Relaxed surfaces of MgBi2Te4 (C2/m)

Miller indices refer to the conventional cell with roughly a = 14.4 Å, b = 4.4 Å, c = 23.5 Å, beta = 104.3°. A slab's termination, or an adsorbate's site, needn't be the most stable one. Unless it was free, the lattice is the bulk crystal's, which may come from another functional.

A (001) slab (6 Bi, 3 Mg and 12 Te atoms), relaxed in r2SCAN with the first 11 atoms held:
21
Lattice="4.367 0 0 -2.1835 7.2414 0 0 0 35.1798" pbc="T T F"
Bi 2.184 1.394 11.927
Te 0 3.375 12.609
Te 2.184 6.851 14.731
Bi 0 4.964 15.634
Te 2.184 2.654 16.634
Mg 0 0.767 17.428
Te 0 6.167 18.357
Bi 2.184 3.843 19.384
Te 0 1.938 20.242
Te 2.184 5.304 22.439
Bi 0 3.398 23.297
Te 0 5.463 7.175
Bi 0 0.107 7.995
Te 2.184 2.466 9.214
Mg 0 4.399 9.877
Te 2.184 6.37 10.705
Te 2.184 1.057 24.371
Mg 2.184 6.383 25.299
Te 0 4.551 26.036
Bi 2.184 2.135 27.065
Te 0 0.302 27.968

A (001) slab (6 Bi, 3 Mg and 12 Te atoms), relaxed in r2SCAN:
21
Lattice="4.367 0 0 -2.1835 7.2414 0 0 0 35.1048" pbc="T T F"
Te 0 7.002 7.241
Bi 2.184 5.147 8.093
Te 0 2.728 9.123
Mg 2.184 0.897 9.938
Te 2.184 6.185 10.797
Bi 0 3.856 11.841
Te 2.184 1.953 12.707
Te 0 5.512 14.864
Bi 0 0.251 15.552
Te 2.184 2.468 16.837
Mg 0 4.443 17.552
Te 2.184 6.418 18.268
Bi 2.184 1.394 19.553
Te 0 3.375 20.241
Te 2.184 6.934 22.398
Bi 0 5.031 23.263
Te 2.184 2.701 24.308
Mg 0 0.748 25.167
Te 0 6.159 25.982
Bi 2.184 3.739 27.012
Te 0 1.884 27.864
